Relaxed structures from a DFT study of these cases:
- a single Rh adatom on Cu(100)
- a 2-atom Rh cluster on Cu(100)
- a 3-atom Rh cluster on Cu(100)
- a 4-atom Rh cluster on Cu(100)
- a 5-atom Rh cluster on Cu(100)
- a 6-atom Rh cluster on Cu(100)

They can include metastable forms and reference structures, such as a clean host or a free molecule. Learned potentials proposed many of the starting structures, and made any amorphous part.

A slab (Cu80Rh), relaxed in r2SCAN+rVV10 with the first 32 atoms held:
81
Lattice="10.0709 0 0 0 10.0709 0 0 0 25.6" pbc="T T F"
Cu 0 0 2
Cu 2.518 0 2
Cu 5.035 0 2
Cu 7.553 0 2
Cu 0 2.518 2
Cu 2.518 2.518 2
Cu 5.035 2.518 2
Cu 7.553 2.518 2
Cu 0 5.035 2
Cu 2.518 5.035 2
Cu 5.035 5.035 2
Cu 7.553 5.035 2
Cu 0 7.553 2
Cu 2.518 7.553 2
Cu 5.035 7.553 2
Cu 7.553 7.553 2
Cu 1.259 1.259 3.78
Cu 3.777 1.259 3.78
Cu 6.294 1.259 3.78
Cu 8.812 1.259 3.78
Cu 1.259 3.777 3.78
Cu 3.777 3.777 3.78
Cu 6.294 3.777 3.78
Cu 8.812 3.777 3.78
Cu 1.259 6.294 3.78
Cu 3.777 6.294 3.78
Cu 6.294 6.294 3.78
Cu 8.812 6.294 3.78
Cu 1.259 8.812 3.78
Cu 3.777 8.812 3.78
Cu 6.294 8.812 3.78
Cu 8.812 8.812 3.78
Cu 0.001 -0.001 5.561
Cu 2.517 -0.001 5.561
Cu 5.036 0.002 5.564
Cu 7.553 0.002 5.564
Cu 2.52 2.518 5.564
Cu 5.041 2.523 5.579
Cu 7.548 2.523 5.579
Cu 10.069 2.518 5.564
Cu 2.52 5.035 5.564
Cu 5.041 5.03 5.579
Cu 7.548 5.03 5.579
Cu 10.069 5.035 5.564
Cu 0.001 7.554 5.561
Cu 2.517 7.554 5.561
Cu 5.036 7.551 5.564
Cu 7.553 7.552 5.564
Cu 1.259 1.255 7.347
Cu 3.775 1.257 7.348
Cu 8.814 1.257 7.348
Cu 1.259 3.777 7.348
Cu 1.259 6.298 7.347
Cu 3.775 6.296 7.348
Cu 8.814 6.296 7.348
Cu 3.773 8.812 7.347
Cu 6.294 8.812 7.348
Cu 8.816 8.812 7.347
Cu 6.294 1.264 7.361
Cu 3.781 3.777 7.361
Cu 6.294 3.777 7.42
Cu 8.807 3.777 7.361
Cu 6.294 6.29 7.361
Cu 1.259 8.812 7.355
Cu 2.52 0.002 9.082
Cu 10.069 0.002 9.082
Cu 0.018 2.514 9.081
Cu 2.5 2.514 9.081
Cu 4.977 2.459 9.127
Cu 7.612 2.459 9.127
Cu 0.018 5.039 9.081
Cu 2.5 5.039 9.081
Cu 4.977 5.094 9.127
Cu 7.612 5.094 9.127
Cu 2.52 7.551 9.082
Cu 5.032 7.571 9.081
Cu 7.557 7.571 9.081
Cu 10.069 7.551 9.082
Cu 5.032 10.053 9.081
Cu 7.557 10.053 9.081
Rh 6.294 3.777 10.644

A slab (Cu80Rh), relaxed in RPBE with the first 32 atoms held:
81
Lattice="10.3891 0 0 0 10.3891 0 0 0 26.409" pbc="T T F"
Cu 0 0 2.063
Cu 2.598 0 2.063
Cu 5.194 0 2.063
Cu 7.792 0 2.063
Cu 0 2.598 2.063
Cu 2.598 2.598 2.063
Cu 5.194 2.598 2.063
Cu 7.792 2.598 2.063
Cu 0 5.194 2.063
Cu 2.598 5.194 2.063
Cu 5.194 5.194 2.063
Cu 7.792 5.194 2.063
Cu 0 7.792 2.063
Cu 2.598 7.792 2.063
Cu 5.194 7.792 2.063
Cu 7.792 7.792 2.063
Cu 1.299 1.299 3.9
Cu 3.896 1.299 3.9
Cu 6.493 1.299 3.9
Cu 9.091 1.299 3.9
Cu 1.299 3.896 3.9
Cu 3.896 3.896 3.9
Cu 6.493 3.896 3.9
Cu 9.091 3.896 3.9
Cu 1.299 6.493 3.9
Cu 3.896 6.493 3.9
Cu 6.493 6.493 3.9
Cu 9.091 6.493 3.9
Cu 1.299 9.091 3.9
Cu 3.896 9.091 3.9
Cu 6.493 9.091 3.9
Cu 9.091 9.091 3.9
Cu 0.001 0 5.733
Cu 2.597 0 5.733
Cu 5.195 0.002 5.735
Cu 7.792 0.002 5.735
Cu 2.599 2.598 5.735
Cu 10.387 2.598 5.735
Cu 2.599 5.194 5.735
Cu 10.387 5.194 5.735
Cu 0.001 7.792 5.733
Cu 2.597 7.792 5.733
Cu 5.195 7.79 5.735
Cu 7.792 7.79 5.735
Cu 5.2 2.603 5.752
Cu 7.786 2.603 5.752
Cu 5.2 5.189 5.752
Cu 7.786 5.189 5.752
Cu 1.299 1.294 7.57
Cu 3.897 1.299 7.575
Cu 6.493 1.304 7.586
Cu 9.09 1.299 7.575
Cu 1.299 3.896 7.572
Cu 3.901 3.896 7.586
Cu 6.493 3.896 7.647
Cu 9.085 3.896 7.586
Cu 1.299 6.498 7.57
Cu 3.897 6.493 7.575
Cu 6.493 6.488 7.586
Cu 9.09 6.493 7.575
Cu 1.299 9.091 7.578
Cu 3.892 9.091 7.57
Cu 6.493 9.091 7.572
Cu 9.095 9.091 7.57
Cu 0.018 2.593 9.35
Cu 7.796 10.371 9.35
Cu 2.6 0.002 9.352
Cu 10.387 0.002 9.352
Cu 5.137 2.54 9.409
Cu 7.85 2.54 9.409
Cu 2.579 2.593 9.35
Cu 0.018 5.199 9.35
Cu 2.579 5.199 9.35
Cu 5.137 5.252 9.409
Cu 7.849 5.252 9.409
Cu 2.6 7.79 9.352
Cu 5.19 7.81 9.35
Cu 7.796 7.81 9.35
Cu 10.387 7.79 9.352
Cu 5.19 10.371 9.35
Rh 6.493 3.896 10.948

A slab (Cu80Rh), relaxed in PBEsol with the first 32 atoms held:
81
Lattice="10.08 0 0 0 10.08 0 0 0 25.623" pbc="T T F"
Cu 0 0 2.002
Cu 2.52 0 2.002
Cu 5.04 0 2.002
Cu 7.56 0 2.002
Cu 0 2.52 2.002
Cu 2.52 2.52 2.002
Cu 5.04 2.52 2.002
Cu 7.56 2.52 2.002
Cu 0 5.04 2.002
Cu 2.52 5.04 2.002
Cu 5.04 5.04 2.002
Cu 7.56 5.04 2.002
Cu 0 7.56 2.002
Cu 2.52 7.56 2.002
Cu 5.04 7.56 2.002
Cu 7.56 7.56 2.002
Cu 1.26 1.26 3.783
Cu 3.78 1.26 3.783
Cu 6.3 1.26 3.783
Cu 8.82 1.26 3.783
Cu 1.26 3.78 3.783
Cu 3.78 3.78 3.783
Cu 6.3 3.78 3.783
Cu 8.82 3.78 3.783
Cu 1.26 6.3 3.783
Cu 3.78 6.3 3.783
Cu 6.3 6.3 3.783
Cu 8.82 6.3 3.783
Cu 1.26 8.82 3.783
Cu 3.78 8.82 3.783
Cu 6.3 8.82 3.783
Cu 8.82 8.82 3.783
Cu 0.001 -0.001 5.563
Cu 2.519 -0.001 5.563
Cu 5.041 0.002 5.566
Cu 7.559 0.002 5.565
Cu 2.522 2.521 5.566
Cu 5.046 2.526 5.581
Cu 7.554 2.526 5.581
Cu 10.078 2.521 5.565
Cu 2.522 5.039 5.566
Cu 5.046 5.035 5.581
Cu 7.554 5.035 5.581
Cu 10.078 5.039 5.566
Cu 0.001 7.561 5.563
Cu 2.519 7.561 5.563
Cu 5.041 7.558 5.566
Cu 7.559 7.558 5.565
Cu 1.26 1.256 7.347
Cu 3.779 1.259 7.349
Cu 8.822 1.259 7.349
Cu 1.26 3.78 7.348
Cu 1.26 6.304 7.347
Cu 3.779 6.301 7.349
Cu 8.822 6.302 7.349
Cu 3.776 8.82 7.347
Cu 6.3 8.82 7.348
Cu 8.824 8.82 7.347
Cu 6.3 1.265 7.362
Cu 3.785 3.78 7.363
Cu 6.3 3.78 7.422
Cu 8.815 3.78 7.362
Cu 6.3 6.295 7.362
Cu 1.26 8.82 7.355
Cu 2.522 0.002 9.08
Cu 10.078 0.002 9.079
Cu 0.018 2.516 9.079
Cu 2.502 2.516 9.079
Cu 4.981 2.461 9.128
Cu 7.619 2.461 9.128
Cu 0.018 5.044 9.079
Cu 2.502 5.044 9.079
Cu 4.981 5.099 9.128
Cu 7.619 5.099 9.128
Cu 2.522 7.558 9.08
Cu 5.036 7.578 9.079
Cu 7.564 7.578 9.079
Cu 10.078 7.558 9.08
Cu 5.036 10.062 9.079
Cu 7.564 10.062 9.079
Rh 6.3 3.78 10.638

A slab (Cu80Rh2, net moment 1.6 μB), relaxed in r2SCAN+rVV10 with the first 32 atoms held:
82
Lattice="10.0709 0 0 0 10.0709 0 0 0 25.6" pbc="T T F"
Cu 0 0 2
Cu 2.518 0 2
Cu 5.035 0 2
Cu 7.553 0 2
Cu 0 2.518 2
Cu 2.518 2.518 2
Cu 5.035 2.518 2
Cu 7.553 2.518 2
Cu 0 5.035 2
Cu 2.518 5.035 2
Cu 5.035 5.035 2
Cu 7.553 5.035 2
Cu 0 7.553 2
Cu 2.518 7.553 2
Cu 5.035 7.553 2
Cu 7.553 7.553 2
Cu 1.259 1.259 3.78
Cu 3.777 1.259 3.78
Cu 6.294 1.259 3.78
Cu 8.812 1.259 3.78
Cu 1.259 3.777 3.78
Cu 3.777 3.777 3.78
Cu 6.294 3.777 3.78
Cu 8.812 3.777 3.78
Cu 1.259 6.294 3.78
Cu 3.777 6.294 3.78
Cu 6.294 6.294 3.78
Cu 8.812 6.294 3.78
Cu 1.259 8.812 3.78
Cu 3.777 8.812 3.78
Cu 6.294 8.812 3.78
Cu 8.812 8.812 3.78
Cu 5.04 0 5.572
Cu 7.548 0 5.572
Cu 0 2.518 5.554
Cu 2.518 2.518 5.554
Cu 5.043 2.518 5.581
Cu 7.546 2.518 5.581
Cu 2.519 5.041 5.558
Cu 5.04 5.036 5.573
Cu 7.548 5.036 5.572
Cu 10.069 5.041 5.558
Cu 2.519 7.553 5.563
Cu 5.04 7.553 5.568
Cu 7.549 7.553 5.568
Cu 10.069 7.553 5.563
Cu 2.519 10.066 5.558
Cu 10.069 10.066 5.558
Cu 1.259 1.251 7.331
Cu 3.773 1.253 7.339
Cu 8.816 1.253 7.338
Cu 1.259 3.784 7.332
Cu 3.773 3.782 7.339
Cu 8.816 3.782 7.339
Cu 1.259 6.299 7.35
Cu 1.259 8.808 7.349
Cu 6.294 1.261 7.389
Cu 6.294 3.775 7.389
Cu 3.778 6.295 7.351
Cu 6.294 6.287 7.37
Cu 8.81 6.295 7.351
Cu 3.778 8.811 7.351
Cu 6.294 8.819 7.37
Cu 8.81 8.811 7.351
Cu 0.013 0.002 9.078
Cu 2.505 0.002 9.078
Cu 0.041 2.518 9.065
Cu 2.477 2.518 9.065
Cu 4.903 2.518 9.107
Cu 7.686 2.518 9.107
Cu 0.013 5.034 9.079
Cu 2.505 5.034 9.079
Cu 4.985 5.07 9.13
Cu 7.603 5.07 9.13
Cu 2.52 7.553 9.083
Cu 5.032 7.553 9.094
Cu 7.557 7.553 9.094
Cu 10.068 7.553 9.083
Cu 4.985 10.036 9.13
Cu 7.604 10.036 9.13
Rh 6.295 1.279 10.725
Rh 6.294 3.756 10.726

A slab (Cu80Rh2, net moment 1.1 μB), relaxed in RPBE with the first 32 atoms held:
82
Lattice="10.3891 0 0 0 10.3891 0 0 0 26.409" pbc="T T F"
Cu 0 0 2.063
Cu 2.598 0 2.063
Cu 5.194 0 2.063
Cu 7.792 0 2.063
Cu 0 2.598 2.063
Cu 2.598 2.598 2.063
Cu 5.194 2.598 2.063
Cu 7.792 2.598 2.063
Cu 0 5.194 2.063
Cu 2.598 5.194 2.063
Cu 5.194 5.194 2.063
Cu 7.792 5.194 2.063
Cu 0 7.792 2.063
Cu 2.598 7.792 2.063
Cu 5.194 7.792 2.063
Cu 7.792 7.792 2.063
Cu 1.299 1.299 3.9
Cu 3.896 1.299 3.9
Cu 6.493 1.299 3.9
Cu 9.091 1.299 3.9
Cu 1.299 3.896 3.9
Cu 3.896 3.896 3.9
Cu 6.493 3.896 3.9
Cu 9.091 3.896 3.9
Cu 1.299 6.493 3.9
Cu 3.896 6.493 3.9
Cu 6.493 6.493 3.9
Cu 9.091 6.493 3.9
Cu 1.299 9.091 3.9
Cu 3.896 9.091 3.9
Cu 6.493 9.091 3.9
Cu 9.091 9.091 3.9
Cu 5.199 -0.001 5.745
Cu 7.787 -0.001 5.745
Cu 0.001 2.598 5.725
Cu 2.597 2.598 5.725
Cu 2.599 5.2 5.729
Cu 5.199 5.196 5.745
Cu 7.787 5.196 5.745
Cu 10.387 5.2 5.729
Cu 2.601 7.792 5.736
Cu 5.199 7.792 5.741
Cu 7.788 7.792 5.74
Cu 10.386 7.792 5.735
Cu 2.599 10.384 5.729
Cu 10.387 10.384 5.729
Cu 5.201 2.598 5.754
Cu 7.785 2.597 5.753
Cu 1.299 1.29 7.553
Cu 3.895 1.294 7.564
Cu 6.493 1.302 7.614
Cu 9.092 1.294 7.564
Cu 1.299 3.905 7.553
Cu 3.895 3.901 7.564
Cu 6.493 3.893 7.614
Cu 9.092 3.901 7.564
Cu 1.299 6.498 7.572
Cu 3.901 6.492 7.579
Cu 6.493 6.484 7.597
Cu 9.086 6.492 7.579
Cu 1.299 9.086 7.572
Cu 3.901 9.092 7.579
Cu 6.493 9.1 7.597
Cu 9.086 9.092 7.578
Cu 0.013 0.001 9.345
Cu 2.584 0.001 9.345
Cu 0.044 2.597 9.328
Cu 2.553 2.597 9.328
Cu 0.013 5.194 9.345
Cu 2.584 5.194 9.345
Cu 5.056 2.597 9.388
Cu 7.93 2.597 9.388
Cu 5.148 5.222 9.415
Cu 7.838 5.222 9.414
Cu 2.6 7.792 9.351
Cu 5.19 7.792 9.362
Cu 7.797 7.792 9.362
Cu 10.387 7.792 9.351
Cu 5.148 10.362 9.414
Cu 7.838 10.361 9.414
Rh 6.493 1.34 11.027
Rh 6.493 3.854 11.027

A slab (Cu80Rh2), relaxed in PBEsol with the first 32 atoms held:
82
Lattice="10.08 0 0 0 10.08 0 0 0 25.623" pbc="T T F"
Cu 0 0 2.002
Cu 2.52 0 2.002
Cu 5.04 0 2.002
Cu 7.56 0 2.002
Cu 0 2.52 2.002
Cu 2.52 2.52 2.002
Cu 5.04 2.52 2.002
Cu 7.56 2.52 2.002
Cu 0 5.04 2.002
Cu 2.52 5.04 2.002
Cu 5.04 5.04 2.002
Cu 7.56 5.04 2.002
Cu 0 7.56 2.002
Cu 2.52 7.56 2.002
Cu 5.04 7.56 2.002
Cu 7.56 7.56 2.002
Cu 1.26 1.26 3.783
Cu 3.78 1.26 3.783
Cu 6.3 1.26 3.783
Cu 8.82 1.26 3.783
Cu 1.26 3.78 3.783
Cu 3.78 3.78 3.783
Cu 6.3 3.78 3.783
Cu 8.82 3.78 3.783
Cu 1.26 6.3 3.783
Cu 3.78 6.3 3.783
Cu 6.3 6.3 3.783
Cu 8.82 6.3 3.783
Cu 1.26 8.82 3.783
Cu 3.78 8.82 3.783
Cu 6.3 8.82 3.783
Cu 8.82 8.82 3.783
Cu 5.045 0 5.575
Cu 7.555 0 5.575
Cu 0 2.52 5.556
Cu 2.52 2.52 5.556
Cu 5.047 2.52 5.583
Cu 7.553 2.52 5.583
Cu 2.522 5.045 5.56
Cu 5.045 5.04 5.575
Cu 7.555 5.04 5.575
Cu 10.079 5.045 5.56
Cu 2.523 7.56 5.566
Cu 5.045 7.56 5.571
Cu 7.556 7.56 5.571
Cu 10.077 7.56 5.566
Cu 2.522 10.075 5.56
Cu 10.079 10.075 5.56
Cu 1.26 1.252 7.331
Cu 3.776 1.254 7.34
Cu 8.824 1.254 7.34
Cu 1.26 3.788 7.332
Cu 3.776 3.786 7.34
Cu 8.824 3.786 7.34
Cu 6.3 1.262 7.392
Cu 6.3 3.778 7.392
Cu 1.26 6.305 7.351
Cu 3.783 6.301 7.354
Cu 6.3 6.291 7.373
Cu 8.818 6.301 7.354
Cu 1.26 8.815 7.35
Cu 3.783 8.82 7.354
Cu 6.3 8.829 7.373
Cu 8.818 8.82 7.354
Cu 0.013 0.002 9.076
Cu 2.507 0.002 9.076
Cu 0.043 2.52 9.061
Cu 2.477 2.52 9.061
Cu 4.902 2.52 9.106
Cu 7.698 2.52 9.106
Cu 0.013 5.039 9.076
Cu 2.507 5.039 9.076
Cu 4.991 5.073 9.135
Cu 7.609 5.073 9.135
Cu 2.523 7.56 9.081
Cu 5.036 7.56 9.093
Cu 7.564 7.56 9.093
Cu 10.077 7.56 9.081
Cu 4.991 10.047 9.134
Cu 7.609 10.047 9.134
Rh 6.3 1.291 10.708
Rh 6.3 3.748 10.708

A slab (Cu80Rh3, net moment 2.4 μB), relaxed in r2SCAN+rVV10 with the first 32 atoms held:
83
Lattice="10.0709 0 0 0 10.0709 0 0 0 25.6" pbc="T T F"
Cu 0 0 2
Cu 2.518 0 2
Cu 5.035 0 2
Cu 7.553 0 2
Cu 0 2.518 2
Cu 2.518 2.518 2
Cu 5.035 2.518 2
Cu 7.553 2.518 2
Cu 0 5.035 2
Cu 2.518 5.035 2
Cu 5.035 5.035 2
Cu 7.553 5.035 2
Cu 0 7.553 2
Cu 2.518 7.553 2
Cu 5.035 7.553 2
Cu 7.553 7.553 2
Cu 1.259 1.259 3.78
Cu 3.777 1.259 3.78
Cu 6.294 1.259 3.78
Cu 8.812 1.259 3.78
Cu 1.259 3.777 3.78
Cu 3.777 3.777 3.78
Cu 6.294 3.777 3.78
Cu 8.812 3.777 3.78
Cu 1.259 6.294 3.78
Cu 3.777 6.294 3.78
Cu 6.294 6.294 3.78
Cu 8.812 6.294 3.78
Cu 1.259 8.812 3.78
Cu 3.777 8.812 3.78
Cu 6.294 8.812 3.78
Cu 8.812 8.812 3.78
Cu 2.513 0.001 5.55
Cu 5.04 0.001 5.55
Cu 7.56 0.004 5.56
Cu 10.064 0.004 5.56
Cu 2.515 2.525 5.577
Cu 5.038 2.525 5.577
Cu 7.557 2.524 5.573
Cu 10.068 2.524 5.573
Cu 2.515 5.028 5.577
Cu 5.038 5.028 5.577
Cu 7.557 5.029 5.573
Cu 10.067 5.029 5.573
Cu 7.56 7.549 5.56
Cu 10.064 7.549 5.56
Cu 2.513 7.552 5.55
Cu 5.04 7.552 5.55
Cu 1.248 1.255 7.337
Cu 3.777 1.252 7.327
Cu 6.306 1.255 7.337
Cu 1.248 6.299 7.337
Cu 3.777 6.302 7.327
Cu 6.306 6.299 7.337
Cu 1.248 8.812 7.332
Cu 3.776 8.812 7.314
Cu 6.305 8.812 7.332
Cu 8.812 8.812 7.35
Cu 8.812 1.273 7.368
Cu 1.259 3.776 7.38
Cu 3.777 3.776 7.392
Cu 6.295 3.777 7.38
Cu 8.812 3.776 7.391
Cu 8.812 6.281 7.367
Cu 2.5 2.386 9.105
Cu 5.053 2.386 9.105
Cu 2.5 5.167 9.104
Cu 5.053 5.167 9.104
Cu 0.001 7.561 9.082
Cu 2.521 7.595 9.059
Cu 5.032 7.595 9.059
Cu 7.552 7.561 9.082
Cu 2.521 10.029 9.059
Cu 5.032 10.029 9.059
Cu 0.001 10.063 9.082
Cu 7.553 10.063 9.082
Cu 7.567 2.488 9.154
Cu 10.058 2.488 9.154
Cu 7.567 5.065 9.154
Cu 10.057 5.065 9.154
Rh 3.777 3.777 10.685
Rh 1.341 3.778 10.811
Rh 6.213 3.778 10.811

A slab (Cu80Rh3, net moment 2.2 μB), relaxed in r2SCAN+rVV10 with the first 32 atoms held:
83
Lattice="10.0709 0 0 0 10.0709 0 0 0 25.6" pbc="T T F"
Cu 0 0 2
Cu 2.518 0 2
Cu 5.035 0 2
Cu 7.553 0 2
Cu 0 2.518 2
Cu 2.518 2.518 2
Cu 5.035 2.518 2
Cu 7.553 2.518 2
Cu 0 5.035 2
Cu 2.518 5.035 2
Cu 5.035 5.035 2
Cu 7.553 5.035 2
Cu 0 7.553 2
Cu 2.518 7.553 2
Cu 5.035 7.553 2
Cu 7.553 7.553 2
Cu 1.259 1.259 3.78
Cu 3.777 1.259 3.78
Cu 6.294 1.259 3.78
Cu 8.812 1.259 3.78
Cu 1.259 3.777 3.78
Cu 3.777 3.777 3.78
Cu 6.294 3.777 3.78
Cu 8.812 3.777 3.78
Cu 1.259 6.294 3.78
Cu 3.777 6.294 3.78
Cu 6.294 6.294 3.78
Cu 8.812 6.294 3.78
Cu 1.259 8.812 3.78
Cu 3.777 8.812 3.78
Cu 6.294 8.812 3.78
Cu 8.812 8.812 3.78
Cu 5.042 0.004 5.572
Cu 7.547 0.004 5.572
Cu 2.522 2.518 5.557
Cu 5.047 2.518 5.584
Cu 7.542 2.518 5.584
Cu 10.067 2.518 5.557
Cu 2.521 5.039 5.559
Cu 5.042 5.031 5.572
Cu 7.547 5.031 5.572
Cu 10.068 5.039 5.559
Cu 0.004 7.553 5.557
Cu 2.514 7.553 5.557
Cu 5.043 7.553 5.572
Cu 7.546 7.553 5.572
Cu 2.521 10.068 5.559
Cu 10.068 10.068 5.559
Cu 1.259 1.252 7.332
Cu 3.776 1.254 7.346
Cu 8.813 1.254 7.346
Cu 1.259 3.784 7.332
Cu 3.776 3.782 7.346
Cu 8.813 3.782 7.346
Cu 1.259 6.297 7.349
Cu 3.772 6.299 7.342
Cu 8.816 6.299 7.342
Cu 1.259 8.81 7.349
Cu 3.772 8.808 7.341
Cu 8.816 8.808 7.342
Cu 6.294 1.259 7.41
Cu 6.294 3.776 7.41
Cu 6.294 6.283 7.375
Cu 6.294 8.823 7.374
Cu 0.017 0 9.08
Cu 2.501 0 9.08
Cu 0.045 2.518 9.068
Cu 2.473 2.518 9.068
Cu 4.901 2.518 9.125
Cu 7.689 2.518 9.125
Cu 0.017 5.036 9.08
Cu 2.5 5.036 9.08
Cu 4.967 5.092 9.128
Cu 7.621 5.092 9.128
Cu 2.521 7.553 9.08
Cu 5.027 7.553 9.094
Cu 7.562 7.553 9.094
Cu 10.068 7.553 9.08
Cu 4.967 10.014 9.128
Cu 7.621 10.014 9.127
Rh 6.297 1.233 10.707
Rh 6.297 3.802 10.708
Rh 6.341 2.517 12.749

A slab (Cu80Rh3, net moment 1.9 μB), relaxed in RPBE with the first 32 atoms held:
83
Lattice="10.3891 0 0 0 10.3891 0 0 0 26.409" pbc="T T F"
Cu 0 0 2.063
Cu 2.598 0 2.063
Cu 5.194 0 2.063
Cu 7.792 0 2.063
Cu 0 2.598 2.063
Cu 2.598 2.598 2.063
Cu 5.194 2.598 2.063
Cu 7.792 2.598 2.063
Cu 0 5.194 2.063
Cu 2.598 5.194 2.063
Cu 5.194 5.194 2.063
Cu 7.792 5.194 2.063
Cu 0 7.792 2.063
Cu 2.598 7.792 2.063
Cu 5.194 7.792 2.063
Cu 7.792 7.792 2.063
Cu 1.299 1.299 3.9
Cu 3.896 1.299 3.9
Cu 6.493 1.299 3.9
Cu 9.091 1.299 3.9
Cu 1.299 3.896 3.9
Cu 3.896 3.896 3.9
Cu 6.493 3.896 3.9
Cu 9.091 3.896 3.9
Cu 1.299 6.493 3.9
Cu 3.896 6.493 3.9
Cu 6.493 6.493 3.9
Cu 9.091 6.493 3.9
Cu 1.299 9.091 3.9
Cu 3.896 9.091 3.9
Cu 6.493 9.091 3.9
Cu 9.091 9.091 3.9
Cu 2.592 0.002 5.721
Cu 5.2 0.002 5.721
Cu 7.8 0.006 5.733
Cu 10.381 0.006 5.733
Cu 2.594 2.605 5.749
Cu 5.198 2.605 5.75
Cu 7.796 2.604 5.747
Cu 10.385 2.604 5.747
Cu 2.594 5.187 5.75
Cu 5.198 5.187 5.75
Cu 7.796 5.188 5.747
Cu 10.385 5.188 5.747
Cu 2.592 7.79 5.721
Cu 5.2 7.79 5.721
Cu 7.8 7.786 5.733
Cu 10.381 7.786 5.733
Cu 3.896 9.091 7.532
Cu 1.287 1.297 7.563
Cu 3.896 1.295 7.552
Cu 6.505 1.297 7.563
Cu 9.091 1.32 7.6
Cu 1.299 3.896 7.607
Cu 3.896 3.896 7.618
Cu 6.493 3.896 7.607
Cu 9.091 3.896 7.625
Cu 1.287 6.495 7.563
Cu 3.896 6.498 7.552
Cu 6.505 6.495 7.563
Cu 9.091 6.473 7.6
Cu 1.286 9.091 7.553
Cu 6.506 9.091 7.553
Cu 9.091 9.091 7.573
Cu 0.001 7.799 9.35
Cu 2.601 7.837 9.322
Cu 5.191 7.837 9.322
Cu 7.791 7.799 9.35
Cu 2.601 10.344 9.321
Cu 5.191 10.344 9.321
Cu 0.001 10.382 9.35
Cu 7.791 10.382 9.35
Cu 2.582 2.46 9.384
Cu 5.21 2.46 9.384
Cu 7.8 2.571 9.443
Cu 10.381 2.571 9.443
Cu 7.8 5.222 9.443
Cu 10.381 5.222 9.442
Cu 2.582 5.332 9.384
Cu 5.21 5.332 9.384
Rh 3.896 3.896 10.976
Rh 1.407 3.896 11.112
Rh 6.384 3.896 11.112

A slab (Cu80Rh3, net moment 1.6 μB), relaxed in PBEsol with the first 32 atoms held:
83
Lattice="10.08 0 0 0 10.08 0 0 0 25.623" pbc="T T F"
Cu 0 0 2.002
Cu 2.52 0 2.002
Cu 5.04 0 2.002
Cu 7.56 0 2.002
Cu 0 2.52 2.002
Cu 2.52 2.52 2.002
Cu 5.04 2.52 2.002
Cu 7.56 2.52 2.002
Cu 0 5.04 2.002
Cu 2.52 5.04 2.002
Cu 5.04 5.04 2.002
Cu 7.56 5.04 2.002
Cu 0 7.56 2.002
Cu 2.52 7.56 2.002
Cu 5.04 7.56 2.002
Cu 7.56 7.56 2.002
Cu 1.26 1.26 3.783
Cu 3.78 1.26 3.783
Cu 6.3 1.26 3.783
Cu 8.82 1.26 3.783
Cu 1.26 3.78 3.783
Cu 3.78 3.78 3.783
Cu 6.3 3.78 3.783
Cu 8.82 3.78 3.783
Cu 1.26 6.3 3.783
Cu 3.78 6.3 3.783
Cu 6.3 6.3 3.783
Cu 8.82 6.3 3.783
Cu 1.26 8.82 3.783
Cu 3.78 8.82 3.783
Cu 6.3 8.82 3.783
Cu 8.82 8.82 3.783
Cu 2.515 0.002 5.552
Cu 5.045 0.002 5.552
Cu 7.567 0.005 5.562
Cu 10.073 0.005 5.562
Cu 2.517 2.529 5.58
Cu 5.043 2.529 5.58
Cu 7.564 2.527 5.577
Cu 10.076 2.527 5.577
Cu 2.517 5.031 5.58
Cu 5.043 5.031 5.58
Cu 7.564 5.033 5.577
Cu 10.076 5.033 5.577
Cu 2.515 7.558 5.552
Cu 5.045 7.558 5.552
Cu 7.567 7.555 5.562
Cu 10.073 7.555 5.562
Cu 1.247 1.256 7.338
Cu 3.78 1.253 7.327
Cu 6.313 1.256 7.338
Cu 1.247 6.304 7.338
Cu 3.78 6.307 7.327
Cu 6.313 6.304 7.338
Cu 1.248 8.82 7.331
Cu 3.78 8.82 7.312
Cu 6.312 8.82 7.331
Cu 8.82 1.275 7.369
Cu 1.259 3.78 7.386
Cu 3.78 3.78 7.399
Cu 6.301 3.78 7.386
Cu 8.82 3.78 7.399
Cu 8.82 6.285 7.369
Cu 8.82 8.82 7.35
Cu 2.502 2.382 9.105
Cu 5.058 2.382 9.105
Cu 2.502 5.178 9.105
Cu 5.058 5.178 9.105
Cu 0.001 7.567 9.079
Cu 2.523 7.603 9.055
Cu 5.037 7.603 9.055
Cu 7.559 7.567 9.079
Cu 2.523 10.037 9.055
Cu 5.037 10.037 9.055
Cu 0.001 10.073 9.078
Cu 7.559 10.073 9.078
Cu 7.573 2.488 9.16
Cu 10.067 2.488 9.161
Cu 7.573 5.072 9.161
Cu 10.067 5.072 9.161
Rh 3.78 3.78 10.661
Rh 1.346 3.78 10.786
Rh 6.215 3.78 10.786
